Relaxed structures from a DFT study of these cases:
- a Ga vacancy with added H near the interface of amorphous HfO2 on amorphous InGa3Zn2O8
- a Ga vacancy near the interface of amorphous HfO2 on amorphous InGa3Zn2O8

They can include metastable forms and reference structures, such as a clean host or a free molecule. Learned potentials proposed many of the starting structures, and made any amorphous part.

A periodic cell (Ga29Hf40In10O160Zn20, charge +2, net moment 1 μB), relaxed in r2SCAN:
259
Lattice="11 0 0 0 11 0 0 0 25.96" pbc="T T T"
Ga 0.886 4.865 0.205
O 0.613 1.33 0.341
Ga 1.829 9.352 0.531
O 4.3 0.003 0.654
O 4.52 5.75 0.717
O 0.632 7.982 0.764
O 10.271 5.83 0.941
O 3.474 8.471 0.899
Zn 4.764 1.907 0.992
In 9.715 2.467 1.064
O 7.67 9.983 1.325
Zn 7.261 0.871 1.72
O 1.83 5.52 1.702
O 7.182 5.878 1.678
Zn 7.094 7.977 1.765
In 9.77 9.868 1.8
O 1.013 10.366 1.887
Ga 1.376 1.308 2.094
O 6.221 2.635 2.129
Zn 5.711 4.593 2.071
Ga 4.508 9.787 2.084
O 3.137 2.032 2.156
O 0.566 3.048 2.349
Ga 0.486 6.784 2.275
O 9.073 7.811 2.262
In 3.446 6.797 2.444
O 9.308 0.895 2.451
Ga 8.888 5.599 2.497
O 8.888 3.723 2.56
Zn 2.612 3.845 2.674
O 5.239 8.087 2.822
O 5.737 0.083 3
O 1.66 7.878 3.178
O 4.224 4.915 3.349
O 3.312 10.15 3.44
Zn 7.545 2.853 3.624
O 10.556 5.799 3.557
Zn 3.976 0.995 3.685
Ga 1.455 9.7 3.692
Ga 0.133 4.065 3.868
O 10.303 9.673 3.939
O 1.153 0.777 4.024
O 8.106 6.098 4.211
In 9.047 7.976 4.409
In 10.059 0.812 4.465
O 1.869 4.256 4.54
Ga 6.716 10.68 4.48
Ga 5.463 7.907 4.665
O 7.098 8.916 4.662
O 3.45 6.932 4.821
O 7.992 1.009 4.928
O 10.233 2.941 5.021
O 6.572 3.571 5.08
Ga 3.412 5.088 5.1
O 3.635 1.891 5.29
Ga 7.17 5.223 5.474
O 1.626 9.461 5.58
O 5.854 6.463 5.698
O 5.89 0.237 6.033
In 1.847 1.185 6.032
Ga 2.75 8.117 6.016
Zn 5.022 2.888 6.076
O 4.555 8.753 6.263
O 9.676 7.953 6.362
O 10.739 0.304 6.504
Zn 10.993 9.314 6.641
Ga 7.468 1.13 6.769
Ga 10.407 3.376 6.791
O 4.006 4.51 6.75
O 10.536 5.138 7.145
Ga 4.729 10.393 7.138
O 7.949 5.196 7.169
O 0.922 2.505 7.423
Zn 5.602 7.312 7.36
O 3.054 0.093 7.488
O 6.248 2.32 7.545
Ga 9.145 6.609 7.527
O 9.015 2.333 7.591
O 2.023 7.552 7.608
O 8.288 10.777 7.822
Zn 0.844 6.039 8.122
Ga 9.943 0.624 8.192
O 7.388 7.548 8.234
In 7.547 3.71 8.554
Ga 4.032 4.677 8.617
O 5.761 10.145 8.635
O 0.378 9.966 8.694
O 4.492 6.797 8.841
Ga 7.484 9.336 8.782
O 10.297 7.056 8.902
Ga 2.181 10.48 8.981
Zn 5.383 1.762 9.142
Zn 1.582 2.647 9.158
O 3.593 2.888 9.178
O 5.776 4.626 9.328
Ga 2.827 7.517 9.317
O 2.352 5.469 9.366
O 3.386 9.286 9.685
Ga 10.693 8.586 9.847
O 9.885 1.018 10.046
In 6.289 6.568 10.042
O 1.879 0.883 10.147
O 7.182 2.321 10.125
O 8.937 9.278 10.074
O 7.937 5.019 10.503
O 1.342 7.819 10.483
O 6.518 8.669 10.503
O 4.952 0.718 10.632
Ga 4.976 9.868 10.56
O 0.629 3.509 10.704
Ga 8.276 1.104 10.947
O 9.393 5.395 10.959
Zn 0.366 0.246 11.141
Ga 1.851 4.83 11.058
In 3.454 1.952 11.241
O 9.465 6.568 11.328
Zn 7.188 3.563 11.749
O 3.371 3.992 11.689
Ga 7.974 9.077 11.651
O 5.25 6.52 11.847
O 10.942 9.438 11.833
O 7.658 10.838 12.167
In 10.444 2.924 12.391
O 1.491 5.982 12.405
Ga 1.059 7.912 12.361
O 4.837 9.479 12.36
O 8.439 2.193 12.483
Ga 4.643 4.982 12.527
O 0.164 1.052 12.912
O 3.064 0.934 12.952
O 5.872 3.744 13.059
Zn 5.816 7.978 13.082
O 7.784 8.007 13.07
Zn 10.351 10.205 13.504
O 9.578 4.412 13.613
O 10.745 7.372 13.62
O 2.404 8.372 13.611
Zn 3.582 10.113 13.577
O 1.107 3.419 13.725
Hf 0.334 5.388 13.997
Hf 7.426 0.83 14.126
Hf 1.771 1.54 14.319
O 4.136 5.332 14.298
Zn 9.044 7.541 14.495
O 8.902 10.658 14.75
Hf 3.301 7.105 14.846
O 5.107 7.953 14.902
O 5.828 1.908 14.957
O 0.502 10.623 15.003
O 8.637 2.154 15.249
Hf 5.189 3.797 15.177
O 6.178 10.524 15.221
O 1.729 5.824 15.367
O 3.057 10.764 15.393
O 3.286 2.625 15.528
O 6.957 4.938 15.518
Hf 8.769 4.19 15.61
O 10.036 5.819 15.657
Hf 10.002 0.839 16.123
O 0.758 1.794 16.076
O 8.064 7.918 16.084
Hf 4.702 0.694 16.295
Hf 6.261 8.831 16.418
Hf 1.363 9.513 16.454
O 2.767 7.946 16.594
O 10.975 7.992 16.776
O 0.049 3.977 17.009
Hf 0.597 6.042 17.07
O 5.259 4.007 17.167
Hf 1.947 2.966 17.273
O 10.367 10.341 17.485
O 8.43 4.287 17.583
O 5.501 7.254 17.575
O 4.86 9.869 17.566
O 6.076 1.231 17.693
Hf 6.775 5.594 17.809
Hf 9.148 8.453 17.798
O 3.56 1.778 17.943
O 9.54 1.754 17.887
O 7.528 9.703 17.941
O 2.193 4.883 18.005
O 2.19 10.18 18.029
Hf 3.703 8.176 18.481
O 8.221 6.833 18.645
O 1.106 1.839 18.75
Hf 10.072 3.618 18.831
Hf 5.326 2.832 18.881
O 10.742 5.772 18.881
O 1.715 7.617 19.051
Hf 6.594 0.057 19.333
Hf 10.216 0.432 19.291
Hf 2.774 0.534 19.469
O 6.115 4.773 19.456
O 10.131 8.442 19.577
O 3.872 6.482 19.655
O 7.028 2.124 19.849
Hf 1.813 5.692 19.926
O 4.752 0.983 20.055
O 8.843 4.508 20.149
O 3.519 9.493 20.075
O 8.5 10.831 20.154
O 0.73 3.979 20.299
O 0.87 10.778 20.266
Hf 9.464 6.453 20.445
O 9.914 2.102 20.456
O 4.206 3.462 20.456
Hf 0.92 8.771 20.606
O 6.256 9.804 20.969
O 2.426 1.655 21.206
Hf 4.758 5.35 21.194
Hf 7.698 3.301 21.347
O 0.408 6.781 21.281
O 8.111 7.681 21.324
Hf 0.611 2.381 21.524
O 2.686 5.612 21.739
Hf 4.466 9.076 21.894
Hf 8.194 9.624 21.851
O 6.653 4.912 21.99
O 5.351 7.201 22.01
O 10.334 9.476 21.97
Hf 4.266 2.061 22.078
O 2.349 8.439 22.105
O 9.137 5.625 22.392
O 6.279 2.173 22.519
O 4.269 10.994 22.535
O 4.272 4.016 22.92
Hf 7.273 6.672 22.94
O 8.744 2.828 22.995
O 0.505 3.532 23.129
Hf 1.671 6.774 23.097
O 0.462 0.974 23.215
O 7.274 8.704 23.502
O 8.735 10.768 23.514
Hf 10.736 10.191 23.789
Hf 9.668 4.427 23.924
O 3.205 1.744 24.047
O 0.361 8.218 23.962
O 4.311 8.938 24.022
Hf 7.129 2.207 24.432
O 3.144 6.38 24.395
O 0.347 5.81 24.517
O 5.835 5.976 24.461
Hf 3.938 10.876 24.566
O 6.088 0.317 24.674
Hf 1.283 2.213 24.658
O 8.564 6.474 24.668
Hf 4.163 4.498 24.822
O 1.921 10.297 24.927
O 8.079 3.895 25.147
Hf 7.524 9.991 25.16
O 5.445 3.014 25.408
Hf 10.222 7.375 25.403
Hf 4.676 7.469 25.362
O 10.708 3.511 25.525
O 2.352 3.845 25.493
O 9.646 9.425 25.538
Zn 7.225 5.48 25.793
O 8.222 1.241 25.878
O 6.342 8.385 25.935

A periodic cell (Ga29Hf40In10O160Zn20, charge +1), relaxed in r2SCAN:
259
Lattice="11 0 0 0 11 0 0 0 25.96" pbc="T T T"
Ga 0.878 4.846 0.213
O 0.618 1.321 0.356
Ga 1.829 9.342 0.55
O 4.522 5.74 0.719
O 4.308 10.991 0.652
O 0.62 7.981 0.775
O 10.276 5.821 0.95
O 3.476 8.464 0.906
Zn 4.773 1.895 0.998
In 9.713 2.455 1.075
O 7.683 9.977 1.327
Zn 7.27 0.865 1.73
O 1.839 5.511 1.696
O 7.183 5.87 1.699
Zn 7.095 7.975 1.782
In 9.777 9.855 1.821
O 1.017 10.357 1.906
Ga 1.383 1.301 2.111
O 6.236 2.622 2.132
Zn 5.733 4.579 2.128
Ga 4.514 9.782 2.095
O 3.144 2.026 2.156
Ga 0.501 6.776 2.279
O 9.069 7.804 2.286
O 0.576 3.046 2.354
O 9.318 0.889 2.467
Ga 8.891 5.605 2.527
In 3.46 6.787 2.454
O 8.898 3.724 2.561
Zn 2.626 3.839 2.685
O 5.244 8.084 2.838
O 5.749 0.076 3.007
O 1.682 7.871 3.173
O 4.226 4.915 3.357
O 3.317 10.161 3.445
Zn 7.569 2.854 3.643
O 10.574 5.797 3.561
Zn 4 0.999 3.694
Ga 1.467 9.688 3.718
Ga 0.147 4.066 3.875
O 1.162 0.78 4.036
O 10.308 9.674 3.958
O 8.134 6.094 4.246
In 9.053 7.977 4.447
In 10.071 0.815 4.502
O 1.884 4.26 4.546
Ga 6.732 10.692 4.497
Ga 5.468 7.906 4.689
O 7.106 8.926 4.659
O 3.479 6.929 4.835
O 8.003 1.032 4.938
O 10.245 2.964 5.038
O 6.55 3.652 5.013
Ga 3.425 5.087 5.124
O 3.656 1.951 5.263
Ga 7.217 5.238 5.55
O 1.62 9.414 5.593
O 5.918 6.506 5.756
O 5.906 0.252 6.04
In 1.866 1.256 6.024
Zn 5.051 2.935 6.068
Ga 2.758 8.089 6.053
O 4.556 8.761 6.262
O 9.688 7.956 6.395
O 10.78 0.334 6.535
Zn 10.987 9.339 6.669
Ga 7.492 1.155 6.801
Ga 10.425 3.416 6.812
O 4.033 4.552 6.78
Ga 4.729 10.403 7.123
O 8.009 5.177 7.235
O 10.592 5.164 7.224
O 0.978 2.581 7.4
Zn 5.682 7.383 7.408
O 3.062 0.134 7.454
O 6.281 2.393 7.48
O 9.07 2.32 7.581
Ga 9.186 6.619 7.602
O 2.047 7.523 7.642
O 8.331 10.778 7.829
Ga 9.957 0.662 8.255
Zn 0.872 6.027 8.278
O 7.451 7.584 8.3
O 5.767 10.121 8.602
In 7.648 3.661 8.685
Ga 4.185 4.778 8.651
O 0.358 10.034 8.732
Ga 7.511 9.381 8.824
O 4.56 6.836 8.865
O 10.355 7.135 8.943
Ga 2.172 10.55 8.953
Zn 5.401 1.721 9.067
Zn 1.694 2.838 9.094
O 3.695 2.99 9.172
Ga 2.855 7.529 9.346
O 5.936 4.704 9.377
O 2.462 5.562 9.5
O 3.361 9.315 9.606
O 7.134 2.05 9.892
Ga 10.708 8.65 9.907
O 1.881 0.989 10.074
O 9.872 1.11 10.138
In 6.353 6.623 10.127
O 8.941 9.3 10.163
O 8.984 4.042 10.461
O 1.351 7.879 10.55
O 6.487 8.75 10.543
Ga 4.923 9.865 10.533
O 4.856 0.686 10.558
O 9.124 5.465 10.588
O 0.858 3.656 10.675
Ga 8.179 1.186 11.004
Zn 0.421 0.375 11.149
In 3.471 2.006 11.162
Ga 2.027 4.954 11.246
O 7.979 5.876 11.376
Ga 7.926 9.144 11.707
O 3.506 3.987 11.793
O 5.169 6.566 11.876
O 0.023 9.595 11.865
In 10.369 3.02 12.044
O 7.547 10.892 12.195
O 4.578 9.419 12.305
Ga 1.081 8.057 12.405
Zn 7.785 4.2 12.517
O 8.376 2.219 12.555
Ga 4.826 4.961 12.564
O 1.809 6.199 12.607
O 3.008 1.076 12.933
O 0.155 1.249 12.912
Zn 5.707 8.056 13.083
O 6.084 3.835 13.232
O 7.657 8.138 13.152
O 10.566 7.344 13.316
O 1.056 3.707 13.399
Zn 3.477 10.249 13.537
Zn 10.354 10.43 13.463
O 9.493 4.423 13.558
Hf 0.214 5.525 13.915
O 2.167 8.557 13.897
Hf 7.392 0.945 14.096
Hf 1.789 2.033 14.15
O 4.19 5.294 14.316
Zn 8.998 7.609 14.434
Hf 3.215 7.001 14.712
O 8.843 10.754 14.672
O 4.998 7.917 14.898
O 5.705 1.882 14.983
O 0.296 10.465 15.126
Hf 5.239 3.82 15.244
O 6.186 10.48 15.234
O 8.591 2.199 15.299
O 1.637 5.782 15.308
O 3.077 10.769 15.374
O 3.152 2.919 15.453
O 10.033 5.89 15.612
O 7.034 4.931 15.651
O 0.724 1.851 15.85
Hf 8.878 4.178 15.766
Hf 9.979 0.81 16.092
O 8.084 7.942 16.064
Hf 1.564 9.43 16.195
Hf 4.743 0.543 16.31
Hf 6.238 8.743 16.375
O 2.787 7.718 16.568
O 0.013 8.041 16.775
O 10.986 4.003 16.953
Hf 0.637 6.114 17.068
Hf 1.901 2.965 17.197
O 5.275 3.984 17.232
O 4.783 9.761 17.498
O 9.998 10.365 17.528
O 5.512 7.178 17.581
O 6.07 1.154 17.715
O 8.437 4.256 17.69
O 3.532 1.747 17.836
Hf 9.13 8.458 17.787
O 9.587 1.814 17.867
Hf 6.778 5.54 17.877
O 2.097 10.131 17.903
O 2.172 4.84 17.98
O 7.388 9.563 18.007
Hf 3.702 8.054 18.442
O 1.083 1.79 18.657
O 8.221 6.792 18.659
Hf 5.296 2.76 18.89
Hf 10.108 3.61 18.864
O 10.753 5.725 18.872
O 1.712 7.52 19.006
Hf 10.181 0.433 19.253
Hf 6.576 10.984 19.349
Hf 2.713 0.481 19.362
O 6.153 4.67 19.54
O 3.878 6.39 19.642
O 10.141 8.379 19.566
O 6.995 2.059 19.861
Hf 1.817 5.622 19.925
O 4.686 0.919 20.005
O 3.457 9.415 20.017
O 8.483 10.791 20.15
O 8.883 4.48 20.214
O 0.843 10.728 20.193
O 0.761 3.911 20.301
Hf 9.466 6.447 20.441
O 9.909 2.076 20.463
O 4.168 3.419 20.453
Hf 0.935 8.729 20.546
O 6.229 9.776 20.999
O 2.388 1.587 21.15
Hf 4.755 5.301 21.224
Hf 7.646 3.287 21.319
O 0.422 6.743 21.264
O 8.093 7.665 21.317
Hf 0.592 2.321 21.543
O 2.685 5.588 21.746
Hf 4.424 9.041 21.872
Hf 8.195 9.601 21.852
O 6.646 4.892 22.043
O 5.331 7.177 21.999
O 10.337 9.446 21.956
Hf 4.217 2.011 22.058
O 2.328 8.417 22.094
O 9.147 5.662 22.424
O 6.234 2.145 22.508
O 4.232 10.957 22.521
O 4.249 3.979 22.925
O 8.708 2.826 22.97
Hf 7.276 6.663 22.953
O 0.487 3.498 23.131
Hf 1.659 6.751 23.092
O 0.462 0.942 23.224
O 7.288 8.684 23.515
O 8.742 10.748 23.509
Hf 10.734 10.153 23.778
Hf 9.652 4.406 23.916
O 3.184 1.709 24.029
O 0.357 8.189 23.963
O 4.308 8.914 24.009
Hf 7.108 2.193 24.415
O 3.136 6.366 24.395
O 0.34 5.785 24.518
O 5.828 5.966 24.469
Hf 3.937 10.848 24.561
O 6.084 0.294 24.656
Hf 1.276 2.194 24.668
O 8.546 6.465 24.7
Hf 4.157 4.488 24.826
O 1.924 10.272 24.937
O 8.06 3.882 25.133
Hf 7.529 9.981 25.166
O 5.431 2.993 25.401
Hf 10.217 7.353 25.41
Hf 4.672 7.457 25.368
O 10.694 3.495 25.527
O 2.346 3.824 25.49
O 9.646 9.406 25.535
Zn 7.213 5.459 25.815
O 8.209 1.232 25.87
O 6.331 8.386 25.948

A periodic cell (Ga29Hf40In10O160Zn20, charge +1), relaxed in r2SCAN:
259
Lattice="11 0 0 0 11 0 0 0 25.96" pbc="T T T"
Ga 0.883 4.855 0.208
O 0.627 1.333 0.352
Ga 1.833 9.349 0.543
O 4.309 0 0.66
O 4.525 5.746 0.72
O 0.624 7.988 0.776
O 10.276 5.827 0.947
O 3.48 8.47 0.906
Zn 4.773 1.904 0.997
In 9.722 2.461 1.075
O 7.677 9.982 1.326
Zn 7.272 0.87 1.73
O 1.84 5.519 1.695
O 7.189 5.877 1.685
Zn 7.096 7.978 1.78
In 9.775 9.858 1.816
O 1.019 10.364 1.898
Ga 1.387 1.31 2.107
O 6.228 2.632 2.137
Zn 5.726 4.59 2.088
Ga 4.517 9.789 2.096
O 3.148 2.036 2.163
Ga 0.5 6.78 2.279
O 9.068 7.808 2.284
O 0.575 3.052 2.357
O 9.319 0.89 2.462
Ga 8.893 5.601 2.515
In 3.46 6.796 2.452
O 8.886 3.722 2.556
Zn 2.628 3.851 2.679
O 5.247 8.091 2.838
O 5.751 0.082 3.013
O 1.679 7.874 3.178
O 4.238 4.924 3.354
O 3.318 10.165 3.445
Zn 7.553 2.86 3.639
O 10.569 5.798 3.558
Zn 4 1.008 3.699
Ga 1.467 9.695 3.703
Ga 0.153 4.07 3.882
O 1.162 0.783 4.028
O 10.312 9.669 3.951
O 8.122 6.089 4.231
In 9.052 7.972 4.438
In 10.069 0.815 4.487
O 1.892 4.273 4.538
Ga 6.722 10.685 4.504
Ga 5.467 7.903 4.69
O 7.103 8.92 4.673
O 3.48 6.942 4.836
O 8.003 1.012 4.941
O 10.24 2.957 5.03
O 6.578 3.591 5.08
Ga 3.44 5.091 5.115
O 3.661 1.923 5.292
Ga 7.208 5.221 5.526
O 1.636 9.448 5.583
O 5.894 6.473 5.728
O 5.896 0.256 6.05
In 1.868 1.2 6.027
Ga 2.769 8.116 6.045
Zn 5.056 2.895 6.119
O 4.572 8.759 6.286
O 9.685 7.954 6.388
O 10.761 0.314 6.513
Zn 0 9.322 6.648
Ga 7.49 1.138 6.793
Ga 10.426 3.397 6.805
O 4.036 4.528 6.764
O 7.999 5.186 7.209
O 10.58 5.159 7.159
Ga 4.738 10.403 7.16
O 0.967 2.541 7.388
Zn 5.665 7.32 7.396
O 3.054 0.102 7.48
O 6.306 2.349 7.569
O 9.057 2.312 7.589
Ga 9.167 6.619 7.586
O 2.022 7.564 7.624
O 8.308 10.77 7.836
Ga 9.955 0.622 8.226
Zn 0.856 6.036 8.198
O 7.42 7.566 8.277
Ga 4.13 4.749 8.633
O 5.778 10.177 8.646
In 7.661 3.69 8.65
O 0.344 10.021 8.71
O 4.514 6.81 8.845
Ga 7.484 9.351 8.812
O 10.329 7.088 8.945
Ga 2.169 10.504 8.979
Zn 1.67 2.741 9.093
Zn 5.391 1.81 9.163
O 3.662 2.963 9.174
O 5.9 4.697 9.319
Ga 2.834 7.525 9.332
O 2.398 5.528 9.416
O 3.391 9.301 9.634
Ga 10.688 8.63 9.877
O 1.867 0.931 10.104
O 9.804 1.065 10.092
In 6.264 6.605 10.147
O 8.919 9.265 10.129
O 7.058 2.337 10.206
O 9.087 4.111 10.355
O 1.347 7.902 10.496
O 6.47 8.712 10.533
O 4.864 0.724 10.608
Ga 4.934 9.892 10.573
O 0.818 3.509 10.686
O 8.996 5.482 10.72
Ga 8.171 1.133 10.994
Zn 0.358 0.376 11.15
Ga 1.926 4.889 11.128
In 3.416 1.989 11.229
O 7.717 5.603 11.411
O 3.432 4.008 11.721
Ga 7.927 9.097 11.685
Zn 7.24 3.687 11.842
O 10.985 9.559 11.832
O 5.032 6.61 11.87
In 10.291 3.068 12.114
O 7.561 10.844 12.18
O 1.583 6.101 12.437
Ga 1.053 7.999 12.36
O 4.697 9.513 12.366
O 8.336 2.175 12.564
Ga 4.662 5.019 12.588
O 0.065 1.244 12.892
O 2.956 1.004 12.968
O 5.864 3.77 13.147
Zn 5.716 8.043 13.087
O 7.671 8.074 13.114
O 10.59 7.375 13.415
O 1.075 3.628 13.49
Zn 10.349 10.351 13.463
O 9.535 4.398 13.594
Zn 3.467 10.193 13.59
O 2.267 8.468 13.731
Hf 0.23 5.489 13.917
Hf 7.391 0.879 14.128
Hf 1.69 1.9 14.185
O 4.118 5.344 14.353
Zn 8.979 7.579 14.441
O 8.874 10.695 14.707
Hf 3.252 7.105 14.818
O 5.065 7.948 14.926
O 5.721 1.869 14.976
O 0.437 10.588 15.023
Hf 5.152 3.792 15.201
O 8.574 2.159 15.299
O 1.65 5.858 15.3
O 6.195 10.488 15.265
O 3.156 2.817 15.467
O 3.105 10.659 15.464
Hf 8.751 4.194 15.59
O 6.938 4.944 15.562
O 10.012 5.833 15.633
O 0.716 1.856 15.951
Hf 9.992 0.822 16.092
O 8.077 7.909 16.079
Hf 4.728 0.576 16.323
Hf 6.271 8.774 16.417
Hf 1.422 9.501 16.374
O 2.777 7.873 16.61
O 10.994 7.994 16.76
O 0.041 3.982 17.001
Hf 0.594 6.04 17.04
Hf 1.928 2.97 17.235
O 5.258 3.985 17.195
O 10.305 10.338 17.48
O 8.44 4.278 17.581
O 5.513 7.216 17.593
O 4.888 9.824 17.62
O 6.088 1.201 17.708
Hf 6.78 5.558 17.823
Hf 9.169 8.445 17.785
O 3.553 1.756 17.88
O 9.552 1.758 17.874
O 2.192 4.877 17.974
O 7.526 9.661 17.954
O 2.172 10.14 18.014
Hf 3.705 8.134 18.483
O 8.232 6.816 18.642
O 1.101 1.792 18.695
Hf 10.064 3.608 18.814
Hf 5.317 2.795 18.879
O 10.751 5.762 18.875
O 1.722 7.588 19.06
Hf 6.587 0.013 19.325
Hf 10.206 0.421 19.267
Hf 2.747 0.518 19.428
O 6.136 4.723 19.482
O 3.876 6.438 19.648
O 10.142 8.425 19.574
O 7.015 2.089 19.862
Hf 1.81 5.664 19.912
O 4.721 0.957 20.035
O 3.488 9.461 20.079
O 8.852 4.497 20.158
O 8.496 10.809 20.151
O 0.744 3.942 20.277
O 0.857 10.764 20.254
O 9.911 2.088 20.445
Hf 9.467 6.449 20.432
O 4.191 3.442 20.451
Hf 0.936 8.757 20.59
O 6.245 9.787 20.979
O 2.408 1.633 21.188
Hf 4.755 5.326 21.196
Hf 7.68 3.293 21.33
O 0.411 6.766 21.278
O 8.107 7.674 21.32
Hf 0.597 2.36 21.52
O 2.681 5.598 21.734
Hf 8.195 9.614 21.849
Hf 4.454 9.063 21.892
O 6.648 4.902 22.006
O 5.342 7.188 22.005
O 10.332 9.46 21.972
Hf 4.248 2.04 22.065
O 2.342 8.428 22.118
O 9.137 5.629 22.395
O 6.261 2.164 22.519
O 4.261 10.981 22.536
O 4.261 3.999 22.92
Hf 7.272 6.666 22.937
O 8.734 2.822 22.98
O 0.496 3.519 23.123
Hf 1.667 6.758 23.091
O 0.459 0.961 23.221
O 7.274 8.695 23.505
O 8.735 10.759 23.515
Hf 10.733 10.175 23.786
Hf 9.663 4.417 23.914
O 3.197 1.73 24.043
O 0.363 8.205 23.968
O 4.313 8.932 24.025
Hf 7.125 2.201 24.424
O 3.144 6.373 24.394
O 0.344 5.798 24.517
O 5.834 5.971 24.463
Hf 3.941 10.868 24.569
O 6.09 0.308 24.674
Hf 1.281 2.206 24.658
O 8.56 6.476 24.673
Hf 4.163 4.493 24.819
O 1.927 10.288 24.936
O 8.067 3.897 25.128
Hf 7.527 9.982 25.162
O 5.442 3.006 25.407
Hf 10.223 7.365 25.406
Hf 4.676 7.462 25.366
O 10.7 3.504 25.524
O 2.35 3.839 25.488
O 9.645 9.415 25.539
Zn 7.226 5.48 25.799
O 8.221 1.246 25.881
O 6.343 8.379 25.944
